Relaxed point defects in Ag2ZnSiO4 (Pc)

Each is one defect in a periodic cell, named by the atoms that it adds and removes. Nearby atoms may have rearranged, and its site needn't be the most stable one. Unless it was free, the lattice is the bulk crystal's, which may come from another functional.

One O vacancy (Ag16O31Si8Zn8, charge +2), loosely relaxed in r2SCAN:
63
Lattice="-5.3801 5.4544 6.9377 5.3801 5.4544 -6.9377 -5.5541 5.4544 -6.9876" pbc="T T T"
Ag -2.773 9.854 -10.5
O -0.484 10.019 -9.993
Ag -2.733 7.267 -9.002
O -0.46 7.591 -8.865
Ag 2.676 7.13 -8.669
Si -0.046 9.172 -8.661
Ag -2.864 12.434 -8.699
O -3.869 9.32 -8.469
O -0.841 9.729 -7.339
Zn -2.742 9.845 -6.996
Ag -5.468 11.97 -6.87
Ag -0.108 6.547 -6.815
O 2.208 6.291 -6.479
O -3.145 11.707 -6.542
O -3.311 8.654 -5.531
Ag -5.674 9.361 -5.294
Ag 0.074 9.364 -5.26
Ag -5.614 14.765 -5.284
Si 2.698 7.16 -5.179
Si -2.774 12.562 -5.186
O -6.626 6.957 -4.982
O -6.637 12.505 -4.948
O -1.174 7.098 -4.808
Si -2.695 7.509 -4.63
O -3.665 6.506 -3.876
O -3.551 11.97 -3.877
O 1.926 6.662 -3.823
Ag -2.628 4.299 -3.456
Ag -8.153 9.79 -3.464
Zn -5.475 11.94 -3.499
Zn -5.593 6.452 -3.424
Zn 0.058 6.485 -3.375
Ag -2.753 9.817 -3.365
O -0.331 4.611 -3.072
O -5.83 10.046 -3.112
O -0.512 10.065 -3.08
O -0.299 2.162 -1.99
O -5.934 7.638 -1.93
O -0.338 7.676 -1.888
Si 0.076 3.742 -1.74
Ag -2.639 7.265 -1.749
Si -5.496 9.204 -1.749
Si -0.052 9.284 -1.706
O -3.816 3.852 -1.51
O -9.401 9.613 -1.538
O -3.896 9.324 -1.447
O -0.762 4.297 -0.454
O -6.334 9.824 -0.471
O -0.869 9.826 -0.404
Zn -8.157 9.401 -0.172
Zn -2.675 4.422 -0.051
Ag -0.14 1.208 0.015
Zn -2.766 9.887 0.047
Ag -5.339 6.511 0.063
O -3.016 6.303 0.333
O -3.034 3.279 1.494
O -8.639 8.666 1.5
O -3.156 8.685 1.519
Si -2.683 7.128 1.714
Ag -5.465 9.286 1.668
O -6.544 7.066 1.971
O -3.513 6.483 2.97
Zn -5.399 6.468 3.405

One Zn vacancy (Ag16O32Si8Zn7, charge -2), loosely relaxed in r2SCAN:
63
Lattice="-5.3801 5.4544 6.9377 5.3801 5.4544 -6.9377 -5.5541 5.4544 -6.9876" pbc="T T T"
Ag -0.255 9.724 -12.129
Ag -2.714 9.705 -10.44
O -0.482 10.031 -9.993
Ag -2.118 12.369 -9.553
O -0.558 7.602 -8.891
Ag -2.892 7.079 -8.753
Ag 2.651 7.075 -8.776
Si -0.102 9.171 -8.685
O -3.94 9.339 -8.484
O 1.51 9.234 -8.398
O -0.905 9.739 -7.372
Zn -2.818 9.944 -7.021
Ag -5.291 6.615 -6.911
Ag -0.062 6.597 -6.891
Ag -5.503 12.036 -6.924
O 2.213 6.238 -6.656
O -3.014 6.329 -6.499
O -3.211 11.752 -6.518
O 2.171 8.663 -5.499
O -3.099 8.774 -5.479
Si 2.648 7.098 -5.339
O -6.698 6.979 -5.175
Si -2.655 7.221 -5.161
Ag -0.097 9.4 -5.206
Si -2.841 12.619 -5.201
O -6.675 12.425 -4.976
O -1.037 7.165 -4.912
Ag -5.408 8.822 -4.916
O 1.87 6.478 -4.018
O -3.462 6.707 -3.875
O -3.66 12.077 -3.889
Ag -2.903 4.486 -3.497
Ag -8.19 9.645 -3.531
Zn -5.559 11.925 -3.491
Zn 0.003 6.531 -3.4
Ag -2.79 9.831 -3.439
O -0.448 4.664 -3
O -5.925 10.071 -2.954
O -0.479 10.109 -2.993
O -0.414 2.217 -1.94
O -0.218 7.702 -1.906
Ag -3.143 6.868 -1.768
Si -0.006 3.786 -1.687
O -5.753 7.664 -1.732
Si 0.064 9.282 -1.679
Si -5.44 9.243 -1.616
O -3.828 9.416 -1.459
O -9.298 9.647 -1.525
O -0.762 4.307 -0.344
O -6.226 9.832 -0.305
O -0.758 9.768 -0.344
Zn -2.664 4.354 -0.044
Zn -2.667 9.821 0.012
Zn -8.154 9.867 0.002
Ag -5.475 6.461 0.164
O -3.096 6.232 0.393
O -3.164 8.648 1.492
O -8.61 8.732 1.489
Si -2.712 7.093 1.739
Ag -5.502 9.312 1.807
O -6.618 7.051 2.064
O -3.532 6.512 3.033
Zn -5.426 6.498 3.489

One Zn vacancy (Ag16O32Si8Zn7, charge -1, atomic moments summing to 1 μB), loosely relaxed in r2SCAN:
63
Lattice="-5.3801 5.4544 6.9377 5.3801 5.4544 -6.9377 -5.5541 5.4544 -6.9876" pbc="T T T"
Ag -0.246 9.673 -12.104
Ag -2.721 9.676 -10.433
O -0.51 10.046 -9.977
Ag -2.045 12.409 -9.673
O -0.557 7.601 -8.9
Ag 2.645 7.084 -8.805
Ag -2.898 7.065 -8.737
Si -0.109 9.168 -8.674
O -3.936 9.34 -8.482
O 1.503 9.242 -8.398
O -0.913 9.74 -7.366
Zn -2.832 9.951 -7.008
Ag -5.3 6.608 -6.916
Ag -0.071 6.571 -6.902
Ag -5.512 12.049 -6.924
O 2.22 6.251 -6.672
O -3.014 6.327 -6.49
O -3.209 11.772 -6.54
O -3.101 8.772 -5.471
Si 2.641 7.108 -5.353
O -6.696 6.968 -5.166
Si -2.639 7.224 -5.16
Ag -0.119 9.421 -5.197
Si -2.85 12.621 -5.207
O -6.681 12.416 -4.978
O -1.018 7.178 -4.921
Ag -5.396 8.828 -4.941
O 1.891 6.479 -4.017
O -3.432 6.691 -3.868
O -3.666 12.056 -3.902
Ag -2.903 4.49 -3.475
Ag -8.22 9.667 -3.524
Zn -5.564 11.909 -3.496
Zn 0.008 6.533 -3.398
Ag -2.787 9.835 -3.431
O -0.448 4.669 -2.993
O -5.925 10.043 -2.961
O -0.478 10.119 -2.98
O -0.416 2.218 -1.921
O -0.211 7.707 -1.907
Ag -3.109 6.893 -1.769
Si -0.004 3.791 -1.678
O -5.756 7.637 -1.743
Si 0.067 9.287 -1.671
Si -5.441 9.23 -1.618
O -3.827 9.368 -1.451
O -9.291 9.649 -1.522
O -0.76 4.312 -0.334
O -6.228 9.805 -0.304
O -0.745 9.774 -0.324
Zn -2.664 4.367 -0.047
Zn -2.663 9.821 0.01
Zn -8.154 9.86 0.017
Ag -5.475 6.457 0.158
O -3.116 6.246 0.387
O -3.197 3.219 1.444
O -8.639 8.737 1.506
O -3.158 8.658 1.499
Si -2.719 7.096 1.739
Ag -5.511 9.316 1.822
O -6.623 7.062 2.053
O -3.537 6.512 3.033
Zn -5.437 6.513 3.492

One Si vacancy (Ag16O32Si7Zn8, charge -4), loosely relaxed in r2SCAN:
63
Lattice="-5.3801 5.4544 6.9377 5.3801 5.4544 -6.9377 -5.5541 5.4544 -6.9876" pbc="T T T"
Ag -0.079 9.555 -12.191
O -0.627 10.116 -10.075
O -0.587 7.69 -8.989
Si -0.208 9.25 -8.744
Ag -2.812 12.428 -8.703
Ag 2.433 7.102 -8.644
O -4.063 9.365 -8.485
O 1.383 9.389 -8.482
O -1.085 9.862 -7.505
O -2.79 6.35 -7.022
Ag -0.421 6.847 -6.887
Zn -2.945 9.75 -6.9
Ag -5.508 11.916 -6.767
O 2.471 6.232 -6.52
O -3.199 11.762 -6.549
Ag -4.605 6.82 -6.071
O -3.779 8.987 -5.438
Ag 0.028 9.34 -5.395
Si 2.848 7.09 -5.199
Ag -5.846 9.539 -5.17
Si -2.764 12.57 -5.197
O -6.491 7.057 -4.929
O -6.757 12.41 -4.903
O -0.786 7.328 -4.848
Ag -2.917 4.933 -4.187
O 2.093 6.513 -3.869
O -3.63 12.178 -3.885
Ag -2.35 8.959 -3.833
Zn 0.13 6.444 -3.519
Ag -8.222 9.743 -3.509
Zn -5.492 11.939 -3.485
Ag 2.633 4.174 -3.421
O -3.571 6.72 -3.405
Zn -5.432 6.568 -3.327
O -0.477 4.629 -3.079
O -0.432 9.967 -2.886
O -5.967 10.164 -2.865
Ag -8.547 12.267 -2.056
O -0.581 2.207 -1.939
O -0.12 7.491 -1.857
O -5.924 7.725 -1.846
Si -0.112 3.75 -1.747
Ag -2.425 7.1 -1.635
Si 0.111 9.091 -1.622
Si -5.371 9.255 -1.644
O -3.762 9.377 -1.565
O -9.218 9.279 -1.496
O -0.936 4.373 -0.487
O -0.723 9.519 -0.295
O -6.057 9.761 -0.26
Zn -2.822 4.347 -0.124
Zn -2.637 9.844 -0.088
Zn -8.016 9.921 -0.098
Ag -5.438 6.473 0.074
O -3.147 6.213 0.41
O -8.357 8.702 1.413
O -3.122 8.675 1.426
O -2.974 3.204 1.48
Si -2.775 7.111 1.717
Ag -5.47 9.331 1.818
O -6.565 6.848 2.03
O -3.72 6.57 2.93
Zn -5.592 6.383 3.628

One Si vacancy (Ag16O32Si7Zn8, charge -3, atomic moments summing to 0.9 μB), loosely relaxed in r2SCAN:
63
Lattice="-5.3801 5.4544 6.9377 5.3801 5.4544 -6.9377 -5.5541 5.4544 -6.9876" pbc="T T T"
O -0.648 10.071 -10.022
O -0.565 7.65 -8.904
Ag 2.527 7.129 -8.68
Si -0.182 9.22 -8.696
Ag -2.861 12.442 -8.699
O 1.413 9.344 -8.46
O -4.029 9.409 -8.514
O -1.017 9.826 -7.424
O -2.783 6.325 -6.937
Zn -2.914 9.743 -6.927
Ag -0.495 6.853 -6.772
Ag -5.502 11.951 -6.767
O 2.379 6.233 -6.534
O -3.187 11.714 -6.538
Ag -4.652 6.757 -6.079
O -3.703 8.81 -5.516
Ag 0.025 9.364 -5.307
Si 2.799 7.078 -5.214
Ag -5.743 9.521 -5.172
Si -2.747 12.567 -5.211
Ag -5.585 14.958 -5.239
O -6.533 6.987 -4.945
O -6.728 12.478 -4.904
O -0.953 7.379 -4.773
Ag -3.012 4.892 -4.222
O 2.028 6.536 -3.876
O -3.619 12.166 -3.906
Ag -2.456 8.781 -3.732
Ag 2.616 4.204 -3.498
Zn 0.081 6.483 -3.497
Zn -5.481 11.983 -3.47
Zn -5.508 6.53 -3.295
O -3.629 6.609 -3.331
O -0.482 4.656 -3.071
O -0.415 10 -2.937
O -5.957 10.169 -2.938
Ag -8.502 12.309 -1.997
O -0.52 2.222 -1.929
O -5.955 7.757 -1.86
O -0.138 7.555 -1.843
Si -0.082 3.776 -1.747
Si -5.365 9.277 -1.697
O -3.745 9.374 -1.668
Ag -2.395 6.971 -1.605
Si 0.122 9.16 -1.645
O -9.201 9.33 -1.539
O -0.882 4.381 -0.455
O -0.707 9.64 -0.329
O -6.001 9.828 -0.3
Zn -2.645 9.862 -0.161
Zn -2.779 4.329 -0.114
Zn -7.966 9.884 -0.146
Ag -5.412 6.511 0.041
O -3.133 6.18 0.458
O -8.36 8.693 1.368
O -3.122 8.685 1.356
O -2.982 3.202 1.479
Si -2.757 7.139 1.722
Ag -5.464 9.338 1.815
O -6.544 6.865 2.006
O -3.668 6.65 2.983
Ag -2.665 4.339 3.424
Zn -5.56 6.424 3.602

One interstitial O atom (Ag16O33Si8Zn8, charge -2), loosely relaxed in r2SCAN:
65
Lattice="-5.3801 5.4544 6.9377 5.3801 5.4544 -6.9377 -5.5541 5.4544 -6.9876" pbc="T T T"
Ag -2.606 9.908 -10.345
O -0.361 10.348 -9.995
O -0.353 7.873 -9.015
Ag -2.662 7.041 -8.678
Ag 2.58 7.096 -8.749
Si 0.047 9.42 -8.709
Ag -2.952 12.463 -8.746
O -3.887 9.239 -8.474
O -3.969 14.743 -8.483
O -0.757 9.908 -7.37
Ag -0.112 6.475 -7.159
Zn -2.682 9.784 -7.031
Ag -5.425 6.503 -6.868
Ag -5.463 12.061 -6.91
O -3.175 6.11 -6.556
O 2.246 6.307 -6.588
O -3.205 11.591 -6.522
O -2.913 8.564 -5.581
O -3.247 14.02 -5.518
Ag -5.537 9.431 -5.414
Si -2.662 6.995 -5.269
Si 2.66 7.112 -5.229
Ag -0.142 9.135 -5.241
Si -2.798 12.477 -5.205
Ag -5.52 14.894 -5.186
O -1.055 6.776 -5.048
O -6.691 6.904 -5.02
O -6.597 12.59 -4.954
O -3.447 6.475 -3.936
O 1.835 6.555 -3.933
O -3.617 11.962 -3.886
Ag -2.713 4.234 -3.595
Ag -8.05 9.73 -3.627
Zn -0.044 6.434 -3.451
Zn -5.388 6.884 -3.518
O -4.919 8.909 -3.506
Zn -5.509 11.938 -3.486
Ag -2.709 9.692 -3.426
O -0.374 4.559 -3.01
O -0.44 10.034 -3.043
O -6.388 10.599 -2.425
O -0.456 7.605 -1.955
O -0.406 2.128 -1.92
Si -5.522 9.249 -1.852
Ag -2.891 7.244 -1.799
O -6.167 7.674 -1.839
Si 0.057 3.682 -1.707
Si -0.02 9.174 -1.707
O -3.721 4.07 -1.518
O -3.934 9.358 -1.326
O -0.747 4.291 -0.408
O -0.826 9.717 -0.39
O -6.196 9.592 -0.25
Zn -8.098 9.706 -0.113
Zn -2.664 4.467 0.034
Ag -5.301 6.741 0.036
Zn -2.744 9.87 0.056
O -3.022 6.336 0.468
O -3.148 3.235 1.478
O -3.091 8.764 1.627
Si -2.659 7.2 1.817
Ag -5.486 9.266 1.775
O -6.583 6.886 2.023
O -3.466 6.59 3.101
Zn -5.372 6.445 3.47

One interstitial O atom (Ag16O33Si8Zn8, charge -1, atomic moments summing to 1 μB), relaxed in r2SCAN:
65
Lattice="-5.3801 5.4544 6.9377 5.3801 5.4544 -6.9377 -5.5541 5.4544 -6.9876" pbc="T T T"
Ag -2.66 9.849 -10.329
O -0.396 10.326 -10.029
O -0.349 7.868 -8.997
Ag -2.671 7.03 -8.717
Ag 2.562 7.135 -8.728
Si 0.028 9.429 -8.723
Ag -2.92 12.519 -8.682
O -3.894 9.17 -8.405
O -0.776 9.936 -7.393
Ag -0.082 6.532 -7.134
Zn -2.691 9.786 -7.004
Ag -5.393 6.455 -6.896
Ag -5.506 12.065 -6.889
O -3.135 6.173 -6.527
O 2.276 6.297 -6.549
O -3.237 11.597 -6.535
O -2.732 8.615 -5.459
O -3.24 14.035 -5.539
Ag -5.55 9.433 -5.436
Ag -0.09 9.109 -5.272
Si -2.59 6.999 -5.221
Si 2.704 7.12 -5.209
Si -2.81 12.484 -5.219
Ag -5.524 14.86 -5.201
O -1.002 6.695 -5.01
O -6.628 7.004 -5.041
O -6.649 12.576 -4.944
O -3.421 6.518 -3.896
O 1.929 6.564 -3.882
O -3.609 11.95 -3.893
Ag -8.057 9.744 -3.667
Ag -2.68 4.224 -3.599
Zn -5.374 6.818 -3.537
O -4.833 8.97 -3.543
Zn -5.502 11.982 -3.5
Zn 0.045 6.422 -3.42
Ag -2.814 9.56 -3.362
O -0.321 4.545 -2.999
O -0.599 10.007 -3.035
O -6.398 10.594 -2.493
O -0.434 7.597 -1.952
O -0.435 2.103 -1.922
O -6.105 7.729 -1.934
Si -5.523 9.309 -1.851
Si 0.053 3.647 -1.693
Ag -2.846 7.046 -1.736
Si -0.052 9.179 -1.71
O -9.382 9.384 -1.583
O -3.739 4.11 -1.545
O -3.912 9.52 -1.406
O -0.774 4.273 -0.413
O -0.846 9.692 -0.375
O -6.185 9.606 -0.28
Zn -8.11 9.75 -0.132
Zn -2.686 4.449 0.025
Ag -5.365 6.757 -0.007
Zn -2.746 9.863 0.084
O -3.061 6.323 0.455
O -3.157 3.23 1.479
O -3.152 8.743 1.61
Si -2.711 7.183 1.814
Ag -5.533 9.268 1.782
O -6.593 6.879 1.987
O -3.527 6.562 3.084
Zn -5.432 6.409 3.466

One interstitial Ag atom (Ag17O32Si8Zn8, charge +1), loosely relaxed in r2SCAN:
65
Lattice="-5.3801 5.4544 6.9377 5.3801 5.4544 -6.9377 -5.5541 5.4544 -6.9876" pbc="T T T"
Ag -2.782 9.714 -10.434
O -0.519 10.037 -9.945
O -0.473 7.563 -8.898
Ag -2.814 7.116 -8.712
Ag 2.55 7.075 -8.703
Ag -2.87 12.539 -8.722
Si -0.129 9.133 -8.636
O -3.994 9.379 -8.482
O 1.453 9.337 -8.32
O -1.046 9.542 -7.351
Ag -5.427 6.463 -6.952
Zn -2.968 9.859 -6.954
Ag 0.013 6.519 -6.851
Ag -5.473 11.987 -6.817
O -3.133 6.329 -6.573
O 2.31 6.238 -6.53
O -3.13 11.818 -6.498
Ag -0.659 10.996 -5.908
O -3.216 8.722 -5.402
Ag -5.564 9.209 -5.331
Si 2.768 7.052 -5.19
Si -2.79 7.154 -5.21
Ag -5.593 14.785 -5.231
Si -2.835 12.722 -5.145
O -6.57 6.905 -5.013
O -6.69 12.57 -4.956
O -1.196 6.978 -4.875
Ag 0.243 8.769 -4.83
O -3.629 6.55 -3.941
O 1.95 6.514 -3.875
O -3.645 12.094 -3.885
Zn -5.511 6.425 -3.499
Zn 0.057 6.358 -3.465
Ag -2.65 9.943 -3.522
Zn -5.546 11.961 -3.538
Ag -8.27 9.843 -3.435
Ag -2.768 4.386 -3.303
O -5.946 10.09 -3.204
O -0.453 4.546 -3.095
O -0.395 10.096 -2.964
Ag -2.421 7.318 -2.191
O -5.924 7.712 -2.063
O -0.255 7.606 -1.951
O -0.498 2.206 -1.827
Si -5.509 9.304 -1.849
Si -0.047 3.771 -1.709
Si 0.039 9.2 -1.655
O -3.898 9.441 -1.599
O -9.302 9.361 -1.451
Ag -4.567 6.917 -0.674
O -6.3 9.836 -0.529
O -0.822 4.422 -0.429
O -0.836 9.675 -0.368
Zn -2.757 9.818 -0.061
Zn -2.698 4.347 0.017
Zn -8.162 9.899 0.01
O -3.124 6.161 0.582
O -2.956 3.19 1.547
O -3.218 8.682 1.453
O -8.627 8.819 1.547
Ag -5.485 9.316 1.593
Si -2.743 7.162 1.821
O -6.603 7.233 2.178
O -3.534 6.664 3.161
Zn -5.415 6.538 3.627

One interstitial Zn atom (Ag16O32Si8Zn9, charge +2), loosely relaxed in r2SCAN:
65
Lattice="-5.3801 5.4544 6.9377 5.3801 5.4544 -6.9377 -5.5541 5.4544 -6.9876" pbc="T T T"
Ag -2.739 9.819 -10.384
O -0.309 10.119 -10.107
O -0.506 7.727 -8.919
Ag -2.806 7.081 -8.804
Ag 2.791 7.009 -8.685
Si -0.08 9.277 -8.68
Ag -2.986 12.492 -8.712
O -4.057 14.761 -8.502
O -3.803 9.334 -8.389
O -0.932 9.933 -7.467
Ag -0.09 6.696 -6.881
Zn -2.784 9.936 -6.857
Ag -5.509 6.318 -6.798
O -3.23 6.308 -6.602
O 2.23 6.34 -6.538
O -3.199 11.821 -6.462
Ag -5.82 14.311 -5.91
O -3.172 8.719 -5.393
Ag -0.105 9.257 -5.403
Si -2.814 7.139 -5.248
Si 2.64 7.167 -5.183
Ag -5.55 9.333 -5.222
Si -2.783 12.737 -5.175
O -6.681 7.059 -5.004
O -6.594 12.452 -4.976
O -1.252 6.877 -4.918
Zn -4.168 4.624 -4.401
O -3.754 6.492 -4.024
O 1.876 6.548 -3.877
O -3.574 12.267 -3.83
Zn -0.021 6.452 -3.5
Zn -5.469 11.995 -3.461
Zn -5.715 6.681 -3.415
Ag -8.152 9.881 -3.438
Ag -2.775 9.944 -3.437
O -0.398 10.055 -3.282
O -5.85 10.114 -3.085
O -0.216 4.526 -3.028
Ag -2.299 4.341 -2.696
O -0.53 7.654 -2.046
O -0.231 2.087 -1.89
O -6.029 7.716 -1.877
Si -0.088 9.228 -1.908
Ag -2.845 7.127 -1.849
Si 0.169 3.649 -1.658
Si -5.508 9.262 -1.725
O -3.894 9.277 -1.508
O -3.87 3.94 -1.384
O -0.989 9.909 -0.713
O -0.73 4.213 -0.392
O -6.272 9.906 -0.435
Ag 0.105 6.397 -0.187
Zn -8.181 9.931 -0.244
Zn -2.855 9.925 -0.03
Zn -2.648 4.421 0.131
Ag -5.322 6.593 0.097
O -3.014 6.313 0.375
O -8.621 8.866 1.438
O -3.008 8.741 1.511
O -3.168 3.28 1.577
Ag -5.353 9.287 1.609
Si -2.655 7.151 1.737
O -6.56 7.217 2.008
O -3.488 6.594 3.017
Zn -5.401 6.51 3.408

One interstitial Si atom (Ag16O32Si9Zn8, charge +4), loosely relaxed in r2SCAN:
65
Lattice="-5.3801 5.4544 6.9377 5.3801 5.4544 -6.9377 -5.5541 5.4544 -6.9876" pbc="T T T"
Ag -2.803 9.856 -10.336
O -0.495 9.994 -10.113
Ag -2.742 12.725 -8.844
O -0.564 7.659 -8.736
Si -0.104 9.233 -8.71
Ag -2.965 7.126 -8.602
Ag 2.561 7.14 -8.498
O -4.118 9.318 -8.477
O -0.889 9.948 -7.445
Zn -2.76 10.026 -7.434
Ag -5.434 6.59 -7.073
Ag -0.077 6.353 -6.703
O 2.216 6.169 -6.461
O -3.149 6.404 -6.357
O -3.463 11.213 -5.991
Ag -5.998 9.082 -5.657
Ag 0.03 9.346 -5.375
Ag -5.495 14.718 -5.289
Si 2.704 7.061 -5.176
O -3.254 8.882 -5.158
Si -2.728 12.544 -5.152
O -6.61 6.901 -5.033
Si -2.741 7.247 -5.019
O -1.136 7.314 -4.856
O -6.723 12.106 -4.941
Si -3.806 10.31 -4.549
O 1.913 6.558 -3.843
O -3.52 11.865 -3.796
O -3.507 6.664 -3.714
Ag -2.781 4.336 -3.563
Zn -5.443 6.409 -3.576
O -5.141 9.987 -3.576
Zn -0.002 6.52 -3.492
Zn -5.856 12.027 -3.284
O -0.47 4.639 -3.231
O -0.217 10.022 -3.055
Ag -2.251 9.747 -2.611
O -5.854 7.744 -2.178
O -0.599 2.249 -2.025
Si -5.348 9.268 -1.981
O -0.095 7.626 -1.897
Si -0.163 3.82 -1.841
Si 0.231 9.21 -1.664
O -3.879 3.871 -1.574
Ag -2.703 6.938 -1.6
O -9.126 9.448 -1.46
O -3.856 9.334 -1.354
O -6.407 10.208 -1.214
O -0.992 4.51 -0.614
O -0.687 9.78 -0.42
Ag -5.605 6.854 -0.117
Zn -2.88 4.438 -0.044
Zn -8 10.018 -0.005
Ag -0.271 6.775 0.065
Zn -2.585 9.809 0.162
O -3.348 6.239 0.53
O -8.531 8.554 1.308
O -3.026 3.19 1.474
O -3.004 8.64 1.612
Ag -5.307 9.198 1.664
Si -2.766 7.038 1.833
O -6.529 6.858 1.94
O -3.502 6.586 3.214
Ag -2.751 4.308 3.412
Zn -5.4 6.506 3.517

O in place of one Ag atom (Ag15O33Si8Zn8, charge +1, atomic moments summing to 1.9 μB), loosely relaxed in r2SCAN:
64
Lattice="-5.3801 5.4544 6.9377 5.3801 5.4544 -6.9377 -5.5541 5.4544 -6.9876" pbc="T T T"
Ag -2.747 9.62 -10.259
O -0.48 10.028 -10.055
O -2.901 11.714 -9.829
O -0.545 7.648 -8.876
Ag -2.881 6.943 -8.75
Ag 2.51 7.033 -8.689
Si -0.09 9.214 -8.674
O -3.973 9.181 -8.404
O -0.894 9.865 -7.399
Zn -2.815 9.881 -7.003
Ag -5.37 6.534 -6.936
Ag -0.011 6.527 -6.894
Ag -5.421 12.012 -6.859
O -3.069 6.204 -6.576
O 2.322 6.346 -6.456
O -3.242 11.692 -6.477
O -3.161 8.655 -5.503
Si 2.795 7.326 -5.264
Ag -0.126 9.326 -5.267
Ag -5.475 9.369 -5.329
Ag -5.431 14.7 -5.296
Si -2.742 7.092 -5.236
Si -2.811 12.548 -5.16
O -6.581 7.164 -4.966
O -6.697 12.477 -4.969
O -1.131 7.005 -4.924
O -3.594 6.517 -3.965
O 1.872 6.807 -3.869
O -3.632 12.053 -3.84
Zn -5.533 6.473 -3.487
Ag -2.72 9.739 -3.533
Zn -5.561 11.939 -3.475
Ag -2.695 4.39 -3.408
Ag -8.183 9.867 -3.407
Zn -0.15 6.504 -3.346
O -0.294 4.59 -3.09
O -5.866 10.025 -3.092
O -0.424 10.022 -3.039
O -0.543 2.181 -1.931
Ag -2.796 7.199 -1.854
O -5.43 7.623 -1.936
O -0.452 7.639 -1.846
Si -0.028 3.72 -1.714
Si -5.33 9.249 -1.749
Si 0.014 9.21 -1.68
O -3.864 3.864 -1.481
O -9.322 9.345 -1.525
O -3.777 9.672 -1.495
O -0.834 4.385 -0.454
O -6.225 9.688 -0.447
O -0.768 9.81 -0.367
Zn -8.156 9.741 -0.074
Zn -2.752 4.566 -0.049
Ag -5.709 6.781 0.038
Zn -2.659 9.904 0.058
O -3.207 6.412 0.383
O -3.097 3.39 1.494
O -8.478 8.685 1.534
O -3.119 8.792 1.58
Si -2.749 7.195 1.748
Ag -5.511 9.355 1.667
O -6.581 6.843 2.014
O -3.562 6.636 3.053
Zn -5.435 6.452 3.544

O in place of one Ag atom (Ag15O33Si8Zn8, charge -1), loosely relaxed in r2SCAN:
64
Lattice="-5.3801 5.4544 6.9377 5.3801 5.4544 -6.9377 -5.5541 5.4544 -6.9876" pbc="T T T"
Ag -2.749 9.612 -10.31
O -0.437 10.031 -10.034
O -2.713 12.13 -9.81
O -0.48 7.633 -8.865
Ag -2.852 6.978 -8.783
Ag 2.658 7.18 -8.776
Si -0.056 9.207 -8.673
O -3.939 9.233 -8.391
O -0.864 9.794 -7.378
Ag -5.318 6.46 -6.963
Zn -2.776 9.937 -7.024
Ag -5.412 12.014 -6.88
Ag -0.103 6.551 -6.82
O -3.041 6.244 -6.57
O 2.242 6.366 -6.612
O -3.209 11.71 -6.452
O -3.127 8.693 -5.513
Si 2.738 7.239 -5.341
Ag -5.439 9.315 -5.273
Ag -5.508 14.759 -5.277
O -6.604 7.1 -5.153
Si -2.788 7.118 -5.2
Ag -0.132 9.283 -5.24
Si -2.81 12.582 -5.149
O -6.66 12.507 -4.955
O -1.191 6.987 -4.819
O 1.913 6.532 -4.045
O -3.746 6.582 -3.995
O -3.635 12.051 -3.84
Ag -2.772 9.768 -3.523
Zn -5.546 11.935 -3.473
Ag -2.717 4.516 -3.428
Zn -5.91 6.526 -3.407
Zn 0.003 6.491 -3.358
Ag -8.182 9.644 -3.364
O -5.895 10.041 -3.074
O -0.336 4.599 -3.033
O -0.446 10.035 -3.042
O -0.423 2.17 -1.927
Ag -2.848 7.165 -1.914
O -5.537 7.641 -1.899
O -0.425 7.641 -1.886
Si 0.016 3.728 -1.683
Si -5.389 9.243 -1.725
Si -0.018 9.215 -1.682
O -3.834 3.886 -1.468
O -9.377 9.46 -1.468
O -3.811 9.582 -1.501
O -0.806 4.322 -0.403
O -6.248 9.746 -0.423
O -0.844 9.775 -0.382
Zn -2.711 4.508 -0.023
Zn -8.159 9.763 -0.026
Zn -2.728 9.916 0.041
Ag -5.512 6.616 0.117
O -3.082 6.372 0.357
O -3.127 3.329 1.497
O -3.131 8.748 1.542
O -8.557 8.711 1.553
Si -2.707 7.169 1.736
Ag -5.508 9.276 1.717
O -6.584 6.998 2.079
O -3.522 6.56 3.019
Zn -5.4 6.447 3.509

O in place of one Ag atom (Ag15O33Si8Zn8, charge -3), loosely relaxed in r2SCAN:
64
Lattice="-5.3801 5.4544 6.9377 5.3801 5.4544 -6.9377 -5.5541 5.4544 -6.9876" pbc="T T T"
Ag -2.668 9.803 -10.666
O -0.351 10.083 -10.101
O -0.653 7.681 -8.949
O -3.774 9.587 -8.785
Ag 2.772 7.179 -8.658
Si -0.143 9.229 -8.713
Ag -3.119 7.176 -8.633
Ag -2.759 12.369 -8.637
O 1.449 9.22 -8.37
O -3.955 14.691 -8.421
O -0.997 9.869 -7.489
Ag 0.017 6.588 -7.041
Zn -2.992 9.683 -6.963
Ag -5.509 11.865 -6.867
O -4.878 8.933 -6.844
O -3.063 6.26 -6.56
O -3.234 11.663 -6.458
O 2.252 6.25 -6.445
O -2.441 8.624 -5.365
Ag -0.058 9.12 -5.307
Ag -5.605 14.749 -5.327
Si -2.512 6.993 -5.218
Si 2.748 7.121 -5.146
Si -2.858 12.536 -5.128
O -0.972 6.525 -4.964
O -6.604 6.987 -4.99
Ag -5.591 9.387 -4.994
O -6.755 12.448 -4.978
O -3.439 6.571 -3.929
O 1.969 6.661 -3.789
O -3.672 12.006 -3.807
Zn -5.361 6.518 -3.641
Zn -5.587 11.982 -3.503
Zn 0.112 6.228 -3.365
Ag -2.873 9.62 -3.447
Ag -2.513 4.275 -3.323
O -0.219 4.345 -3.174
O -0.407 10.035 -3.036
O -6.035 10.106 -3
O -5.726 7.616 -2.041
O -0.384 7.564 -2.024
O -0.364 2.163 -1.797
Ag -2.639 6.898 -1.75
Si -0.008 9.128 -1.732
Si -5.501 9.2 -1.73
Si 0.124 3.741 -1.504
O -3.925 9.538 -1.497
O -1.154 4.752 -0.986
O -6.358 9.629 -0.421
O -0.828 9.618 -0.415
Zn -2.707 4.352 0.002
Zn -8.273 9.824 0.029
Zn -2.687 9.889 -0.036
Ag -5.58 6.537 0.068
O -3.251 6.21 0.444
O -3.185 8.659 1.393
O -3.106 3.228 1.508
O -8.637 8.656 1.563
Ag -5.553 9.235 1.645
Si -2.807 7.111 1.734
O -6.642 6.916 2.082
O -3.602 6.605 3.064
Ag -2.796 4.387 3.513
Zn -5.502 6.51 3.61
